Relaxed structures from a DFT study of the Ga vacancy at the Ga core of the 90° Shockley partial in GaAs (F-43m)

They can include metastable forms and reference structures, such as a clean host or a free molecule. Learned potentials proposed many of the starting structures, and made any amorphous part.

The defect in the dipole's cell (As288Ga287, charge +1), relaxed in r2SCAN:
575
Lattice="19.6274 -19.6999 0.0151 21.968 19.6999 -0.0305 0 0 16.0337" pbc="T T T"
As 20.464 -16.821 0.011
Ga 22.757 -15.989 0.011
As 15.689 -13.535 0.013
As 22.642 -13.535 0.011
Ga 18.01 -12.709 0.013
Ga 24.927 -12.685 0.013
As 10.982 -10.263 0.02
As 17.972 -10.249 0.01
As 24.889 -10.239 0.007
Ga 13.312 -9.412 0.01
Ga 20.292 -9.433 0.008
Ga 27.19 -9.43 0.002
As 20.321 -6.974 0.006
As 27.204 -6.982 0.004
Ga 22.638 -6.151 0.004
Ga 29.507 -6.189 0.019
Ga 8.649 -6.083 0.009
Ga 15.689 -6.134 0.008
As 15.785 -3.674 0.014
As 22.75 -3.691 0
As 29.563 -3.733 0.01
Ga 3.836 -2.879 0.005
Ga 18.145 -2.872 0.006
Ga 25.07 -2.861 -0.007
As 3.484 -0.425 0.041
As 18.418 -0.421 0.033
Ga 1.135 0.422 0.006
Ga 20.77 0.419 0.003
Ga 8.331 0.527 0.04
As 35.457 2.825 0.002
As 21.099 2.865 -0.003
Ga 23.441 3.706 -0.007
Ga 37.771 3.709 -0.012
Ga 9.957 3.808 0.029
As 16.65 6.129 -0.002
As 30.598 6.099 0.028
As 23.568 6.162 -0.004
Ga 32.94 6.948 -0.002
Ga 18.955 6.955 -0.007
Ga 25.904 6.979 -0.001
As 12.142 9.437 -0.012
As 19.006 9.412 -0.001
As 25.955 9.444 -0.005
Ga 14.437 10.22 0.025
Ga 21.307 10.249 -0.009
Ga 28.286 10.273 0.007
As 21.285 12.709 -0.013
As 28.288 12.749 -0.011
Ga 16.698 13.471 -0.011
Ga 23.59 13.535 -0.017
As 23.495 15.993 -0.027
Ga 18.865 16.801 -0.023
Ga 30.581 3.614 0.081
As 14.413 12.658 0.067
Ga 31.877 -3.009 0.213
As 32.438 -0.621 0.721
As 34.735 -0.614 1.738
As 12.17 -3.551 1.948
As 28.78 -0.472 1.943
Ga 24.286 0.426 1.93
As 10.933 2.702 1.942
As 17.004 -16.817 2.01
Ga 19.31 -15.984 2.013
As 19.184 -13.533 2.013
As 26.077 -13.516 2.004
Ga 14.476 -12.75 2.017
Ga 21.488 -12.713 2.011
As 14.468 -10.267 2.013
As 21.446 -10.259 2.008
As 28.315 -10.253 2.003
Ga 30.621 -9.493 2.003
Ga 9.815 -9.408 2.026
Ga 16.801 -9.433 2.016
Ga 23.748 -9.433 2.01
As 30.609 -7.067 2.008
As 16.833 -6.964 2.019
As 23.77 -6.98 2.005
As 9.828 -6.918 2.016
Ga 19.17 -6.153 2.01
Ga 26.074 -6.169 2.003
Ga 12.158 -6.039 1.981
As 5.054 -3.68 2.014
As 19.28 -3.692 2.013
As 26.161 -3.713 1.996
Ga 35.114 -3.033 2.006
Ga 7.391 -2.852 2.028
Ga 21.619 -2.863 1.998
Ga 28.466 -2.928 2.01
Ga 14.569 -2.819 1.986
As 7.111 -0.382 1.991
As 14.755 -0.36 1.972
As 21.92 -0.413 1.981
Ga 4.678 0.435 1.996
Ga 17.194 0.418 1.988
Ga 39.304 0.432 1.969
As 4.287 2.877 1.998
As 17.615 2.852 1.992
As 24.609 2.87 1.983
Ga 34.161 3.569 2.006
Ga 6.551 3.738 1.967
Ga 19.948 3.682 1.99
Ga 26.99 3.666 1.993
Ga 13.055 3.793 1.986
As 20.091 6.139 1.997
As 27.076 6.134 1.997
As 34.104 6.067 1.993
As 13.246 6.218 1.996
Ga 29.428 6.934 2.037
Ga 8.732 7.015 1.972
Ga 15.545 6.97 2.005
Ga 22.408 6.976 1.996
As 15.576 9.412 2.022
As 22.463 9.436 1.996
As 29.459 9.421 2.011
Ga 17.866 10.235 2.004
Ga 24.782 10.263 1.996
As 17.839 12.686 2.003
As 24.77 12.726 1.989
Ga 20.125 13.522 1.992
Ga 27.092 13.555 1.992
As 20.025 15.977 1.98
Ga 22.308 16.814 1.975
As 22.003 19.274 1.979
Ga 32.896 -6.294 2.114
As 31.707 2.771 2.134
As 32.86 -3.863 2.239
Ga 31.029 0.398 2.447
As 11.159 -0.225 3.743
As 38.102 -0.429 3.91
Ga 27.628 0.406 3.896
Ga 35.711 0.415 3.876
Ga 9.989 3.805 3.854
As 20.472 -16.825 4.013
Ga 22.761 -15.991 4.015
As 15.685 -13.547 4.014
As 22.637 -13.543 4.014
Ga 18.008 -12.72 4.013
Ga 24.926 -12.719 4.01
As 10.981 -10.274 4.025
As 17.975 -10.261 4.011
As 24.875 -10.274 4.011
Ga 27.167 -9.468 4.005
Ga 13.304 -9.4 4.01
Ga 20.294 -9.441 4.01
As 20.326 -6.984 4.006
As 27.16 -7.036 4.008
As 13.319 -6.91 3.995
Ga 29.47 -6.325 4.011
Ga 22.639 -6.155 4.005
Ga 8.657 -6.068 4.025
Ga 15.667 -6.101 4.014
As 29.459 -3.911 3.999
As 36.251 -3.763 4.028
As 22.748 -3.699 3.996
As 8.667 -3.574 4.026
As 15.735 -3.627 4.014
Ga 3.823 -2.887 4.01
Ga 18.113 -2.851 4.003
Ga 25.062 -2.874 3.993
Ga 11.064 -2.682 4.009
As 3.533 -0.424 3.989
As 18.35 -0.399 4.003
As 25.323 -0.421 3.964
Ga 1.187 0.423 3.984
Ga 20.75 0.419 3.98
Ga 13.664 0.486 4.011
Ga 7.874 0.618 4.041
As 28.135 2.827 4.019
As 14.2 2.908 3.965
As 21.097 2.864 3.986
As 35.428 2.856 3.993
As 7.68 3.018 4.017
Ga 16.522 3.682 4.004
Ga 23.444 3.694 3.984
Ga 37.77 3.696 3.975
As 16.655 6.138 4.011
As 9.855 6.233 3.988
As 23.57 6.155 3.993
Ga 32.94 6.933 4.007
Ga 12.138 7.034 3.997
Ga 18.959 6.957 4.003
Ga 25.905 6.973 3.996
As 19.007 9.412 4.004
As 25.956 9.442 3.997
As 12.132 9.459 4.01
Ga 14.444 10.201 4.034
Ga 21.307 10.249 4.001
Ga 28.289 10.273 4.008
As 21.284 12.707 3.996
As 28.293 12.753 3.997
Ga 16.698 13.486 4.015
Ga 23.588 13.53 3.991
As 23.487 15.988 3.981
Ga 18.869 16.818 3.977
Ga 30.564 3.606 4.129
As 30.591 6.091 4.07
As 14.43 12.63 4.076
Ga 31.669 -3.036 4.242
As 31.147 -0.633 4.769
As 28.838 -0.616 5.757
As 34.792 -0.477 5.925
Ga 39.285 0.421 5.921
Ga 10.876 0.601 5.93
As 16.982 -16.826 6.012
Ga 19.295 -15.997 6.015
As 19.174 -13.543 6.019
As 26.063 -13.505 6.028
Ga 14.515 -12.711 6.019
Ga 21.48 -12.723 6.019
As 21.438 -10.267 6.017
As 14.488 -10.244 6.007
As 28.313 -10.243 6.013
Ga 30.615 -9.469 6.032
Ga 9.814 -9.421 6.031
Ga 16.817 -9.424 6.011
Ga 23.738 -9.442 6.012
As 16.849 -6.962 5.998
As 23.756 -6.992 6.011
As 30.608 -7.041 6.039
As 9.823 -6.933 6.03
Ga 26.058 -6.194 6.011
Ga 12.164 -6.077 6.016
Ga 19.181 -6.149 6.004
As 5.019 -3.703 6.019
As 19.293 -3.691 5.988
As 26.12 -3.748 6.007
As 12.201 -3.589 6.012
Ga 28.421 -3.021 5.983
Ga 7.342 -2.879 6.004
Ga 21.628 -2.862 5.995
Ga 35.091 -2.941 6.016
Ga 14.591 -2.772 6.042
As 6.955 -0.413 6.042
As 21.913 -0.412 5.973
Ga 4.596 0.43 6.003
Ga 17.203 0.428 6.027
Ga 24.25 0.437 5.973
As 4.269 2.879 6.008
As 17.653 2.863 6.001
As 24.587 2.879 5.995
As 10.953 3.017 5.989
Ga 19.978 3.685 5.995
Ga 26.952 3.691 5.993
Ga 34.242 3.685 6.036
Ga 6.527 3.754 6.038
Ga 13.256 3.787 6.013
As 20.105 6.145 6.004
As 34.159 6.146 6.01
As 13.259 6.218 6.003
As 27.062 6.151 6.008
Ga 8.718 7.023 5.988
Ga 15.562 6.983 6.022
Ga 22.42 6.973 6
Ga 29.41 6.957 6.046
As 15.581 9.421 6.039
As 22.466 9.433 6.003
As 29.451 9.433 6.021
Ga 17.877 10.232 6.009
Ga 24.782 10.252 6.002
As 17.852 12.677 6.007
As 24.76 12.714 5.997
Ga 20.131 13.534 5.998
Ga 27.078 13.533 5.998
As 20.029 15.992 5.985
Ga 22.315 16.825 5.984
As 22.023 19.286 5.951
Ga 32.906 -6.282 6.09
As 14.765 -0.304 6.104
As 31.91 2.823 6.149
As 32.875 -3.848 6.17
Ga 32.558 0.443 6.454
As 10.179 -0.464 7.944
As 25.463 -0.414 7.922
Ga 27.867 0.42 7.89
Ga 35.954 0.39 7.88
As 20.457 -16.827 8.02
Ga 22.744 -15.995 8.028
As 15.691 -13.538 8.026
As 22.636 -13.539 8.024
Ga 18.013 -12.713 8.026
Ga 24.915 -12.68 8.021
As 10.982 -10.269 8.039
As 17.975 -10.252 8.019
As 24.885 -10.235 8.018
Ga 13.317 -9.433 8.016
Ga 20.293 -9.433 8.02
Ga 27.183 -9.418 8.012
As 13.355 -6.961 7.993
As 20.322 -6.973 8.014
As 27.201 -6.973 8.018
Ga 8.6 -6.151 8.036
Ga 29.507 -6.187 8.034
Ga 15.698 -6.141 8.004
Ga 22.638 -6.148 8.014
As 36.245 -3.785 8.003
As 8.519 -3.692 8.041
As 15.814 -3.679 7.983
As 22.749 -3.686 8.005
As 29.563 -3.73 8.027
Ga 3.836 -2.872 8.033
Ga 10.851 -2.871 7.965
Ga 18.171 -2.865 7.998
Ga 25.068 -2.857 8.003
As 18.473 -0.417 7.96
As 38.262 -0.432 7.964
Ga 1.177 0.419 8.009
Ga 20.804 0.423 7.969
As 35.46 2.824 8.018
As 7.651 2.916 8.032
As 21.114 2.869 8
As 28.166 2.856 7.977
As 14.366 3.021 8.024
Ga 23.448 3.705 8.001
Ga 37.776 3.706 8.003
Ga 9.89 3.827 8.013
Ga 16.645 3.767 8.019
As 30.595 6.096 8.045
As 9.844 6.248 7.997
As 16.711 6.2 8.024
As 23.569 6.16 8.009
Ga 32.938 6.944 8.015
Ga 12.145 7.015 8.01
Ga 19.004 7 8.013
Ga 25.9 6.969 8.015
As 12.138 9.44 8.011
As 19.028 9.446 8.018
As 25.943 9.43 8.013
Ga 14.438 10.223 8.045
Ga 28.27 10.244 8.026
Ga 21.325 10.27 8.009
As 21.294 12.726 8.005
As 28.25 12.71 8.013
Ga 16.701 13.474 8.006
Ga 23.598 13.545 8.004
As 23.498 16.003 7.993
Ga 18.872 16.803 7.994
As 3.548 -0.41 8.05
Ga 7.914 0.463 8.116
Ga 30.577 3.612 8.098
As 14.414 12.661 8.085
Ga 31.878 -3.009 8.23
Ga 13.859 0.642 8.261
As 32.438 -0.62 8.74
Ga 11.686 0.648 9.445
As 34.737 -0.612 9.754
As 12.267 -3.611 9.902
Ga 24.289 0.429 9.94
As 17.008 -16.817 10.028
Ga 19.314 -15.987 10.034
As 19.184 -13.534 10.03
As 26.051 -13.496 10.017
Ga 14.479 -12.755 10.032
Ga 21.489 -12.714 10.03
As 14.473 -10.275 10.026
As 21.444 -10.257 10.024
As 28.304 -10.227 10.015
Ga 30.616 -9.484 10.023
Ga 9.818 -9.41 10.047
Ga 16.806 -9.439 10.025
Ga 23.745 -9.428 10.025
As 30.608 -7.06 10.025
As 16.842 -6.97 10.02
As 23.765 -6.974 10.02
As 9.837 -6.919 10.035
Ga 19.176 -6.152 10.02
Ga 26.069 -6.162 10.019
Ga 12.19 -6.09 9.973
As 5.044 -3.677 10.046
As 19.295 -3.69 10.014
As 26.154 -3.705 10.012
Ga 35.116 -3.031 10.023
Ga 21.629 -2.857 10.008
Ga 28.46 -2.925 10.026
Ga 14.696 -2.82 9.982
As 28.769 -0.468 9.959
As 15.214 -0.405 10.009
As 21.928 -0.406 9.98
Ga 17.495 0.416 10.014
Ga 39.33 0.433 9.984
As 4.248 2.87 10.02
As 17.712 2.873 10.018
As 24.61 2.874 10
As 10.983 2.961 9.975
Ga 34.162 3.567 10.023
Ga 20.011 3.703 10.016
Ga 26.989 3.667 10.011
Ga 6.49 3.766 10.008
Ga 13.225 3.848 9.999
As 27.077 6.135 10.015
As 34.105 6.065 10.011
As 20.124 6.157 10.017
As 13.277 6.263 10.027
Ga 8.698 7.048 9.987
Ga 15.581 7.003 10.028
Ga 22.431 6.989 10.016
As 15.589 9.437 10.043
As 22.474 9.447 10.016
As 29.461 9.42 10.03
Ga 17.88 10.252 10.024
Ga 24.789 10.269 10.017
As 17.846 12.7 10.022
As 24.771 12.731 10.012
Ga 20.134 13.532 10.012
Ga 27.089 13.56 10.02
As 20.032 15.987 9.999
Ga 22.316 16.823 9.998
As 22.042 19.285 9.996
Ga 32.896 -6.29 10.132
Ga 7.362 -2.808 10.079
Ga 4.674 0.426 10.087
Ga 29.429 6.933 10.056
As 7.044 -0.349 10.226
As 31.704 2.77 10.151
As 32.86 -3.86 10.256
Ga 31.021 0.399 10.462
As 11.838 -0.393 11.661
Ga 11.211 -2.773 11.945
As 38.11 -0.426 11.921
Ga 27.618 0.406 11.918
Ga 35.717 0.417 11.89
As 20.466 -16.825 12.042
Ga 22.755 -15.994 12.05
As 15.686 -13.544 12.034
As 22.633 -13.543 12.038
Ga 18.01 -12.717 12.032
Ga 24.918 -12.709 12.036
As 10.985 -10.275 12.044
As 17.974 -10.257 12.031
As 24.869 -10.265 12.03
Ga 27.161 -9.458 12.027
Ga 13.312 -9.411 12.025
Ga 20.293 -9.437 12.029
As 20.321 -6.978 12.026
As 27.156 -7.027 12.025
As 13.337 -6.928 12.006
Ga 29.466 -6.32 12.029
Ga 22.635 -6.15 12.025
Ga 15.688 -6.128 12.026
Ga 8.686 -6.014 12.04
As 29.456 -3.907 12.015
As 36.252 -3.76 12.046
As 15.791 -3.663 12.024
As 22.742 -3.692 12.018
As 8.723 -3.503 12.042
Ga 3.821 -2.873 12.044
Ga 18.161 -2.858 12.023
Ga 25.058 -2.87 12.015
As 25.309 -0.416 11.989
Ga 1.195 0.424 12.034
Ga 14.11 0.398 12.008
Ga 20.843 0.421 12.03
As 28.132 2.828 12.039
As 14.284 2.876 11.975
As 21.127 2.871 12.023
As 35.431 2.857 12.01
As 7.589 2.987 12.012
Ga 16.571 3.694 12.009
Ga 23.463 3.703 12.013
Ga 37.773 3.699 11.995
Ga 9.843 3.851 11.975
As 16.68 6.147 12.027
As 23.584 6.164 12.017
As 9.845 6.272 11.974
Ga 32.94 6.933 12.025
Ga 12.136 7.047 12.021
Ga 18.979 6.968 12.019
Ga 25.917 6.985 12.017
As 19.016 9.42 12.022
As 12.131 9.47 12.027
As 25.969 9.455 12.017
Ga 21.314 10.256 12.02
Ga 28.302 10.293 12.026
As 21.288 12.713 12.016
As 28.319 12.78 12.015
Ga 16.699 13.489 12.034
Ga 23.591 13.537 12.014
As 23.488 15.994 12.005
Ga 18.87 16.821 11.995
As 3.537 -0.411 12.078
As 18.495 -0.412 12.07
Ga 30.561 3.606 12.147
As 30.591 6.092 12.089
Ga 14.444 10.208 12.055
As 14.431 12.636 12.095
Ga 31.667 -3.034 12.258
Ga 8.173 0.607 12.278
As 31.142 -0.631 12.785
Ga 10.423 0.611 13.317
As 28.834 -0.616 13.775
As 34.791 -0.476 13.937
Ga 39.273 0.422 13.942
As 10.905 2.971 13.943
As 16.98 -16.824 14.034
Ga 19.294 -15.993 14.04
As 19.173 -13.538 14.041
As 26.064 -13.494 14.049
Ga 14.515 -12.705 14.04
Ga 21.481 -12.719 14.041
As 21.436 -10.264 14.037
As 14.486 -10.237 14.034
As 28.313 -10.24 14.028
Ga 30.614 -9.464 14.05
Ga 9.82 -9.406 14.046
Ga 16.817 -9.422 14.035
Ga 23.738 -9.442 14.035
As 16.846 -6.961 14.033
As 23.754 -6.991 14.032
As 9.843 -6.913 14.039
Ga 26.057 -6.195 14.033
Ga 12.189 -6.079 14.025
Ga 19.18 -6.15 14.032
As 5.053 -3.683 14.032
As 19.293 -3.692 14.033
As 26.118 -3.749 14.028
As 12.254 -3.602 14.024
Ga 28.419 -3.021 14.002
Ga 21.63 -2.863 14.029
Ga 35.09 -2.94 14.032
Ga 7.369 -2.795 14.039
Ga 14.643 -2.829 14.041
As 21.927 -0.413 14.046
Ga 24.26 0.438 14.02
As 4.278 2.879 14.041
As 17.651 2.861 14.028
As 24.594 2.881 14.026
Ga 13.181 3.748 13.953
Ga 19.978 3.688 14.024
Ga 26.957 3.696 14.018
Ga 6.535 3.769 14.038
As 20.106 6.145 14.025
As 34.16 6.147 14.027
As 13.25 6.19 14.002
As 27.067 6.157 14.029
Ga 8.721 7.025 14.004
Ga 15.546 6.968 14.028
Ga 22.421 6.977 14.021
As 22.47 9.436 14.022
As 29.458 9.444 14.037
Ga 17.871 10.224 14.026
Ga 24.788 10.261 14.021
As 17.848 12.671 14.025
As 24.774 12.724 14.015
Ga 20.127 13.529 14.017
Ga 27.094 13.557 14.014
As 20.023 15.988 14.004
Ga 22.308 16.823 14.004
As 22.001 19.283 13.976
As 30.607 -7.036 14.055
Ga 32.905 -6.279 14.108
As 14.924 -0.38 14.14
Ga 4.631 0.43 14.111
Ga 17.312 0.42 14.072
Ga 34.243 3.686 14.053
Ga 29.414 6.966 14.065
As 15.577 9.409 14.054
As 32.873 -3.846 14.186
As 6.97 -0.365 14.182
As 31.91 2.824 14.165
Ga 32.557 0.444 14.468
As 10.863 -0.216 15.647
Ga 10.955 -2.68 15.949
Ga 27.875 0.419 15.912
Ga 35.946 0.39 15.896
As 13.341 -6.934 16.035
As 36.241 -3.788 16.02
As 8.614 -3.601 16.031
As 25.475 -0.418 15.955
As 38.249 -0.434 15.98
Ga 13.531 0.541 16.013
As 7.705 2.929 16.016
As 14.166 2.934 16.017
As 28.172 2.856 15.997
Ga 16.508 3.672 16.02
As 9.861 6.235 15.997
Ga 12.147 7.012 16.013
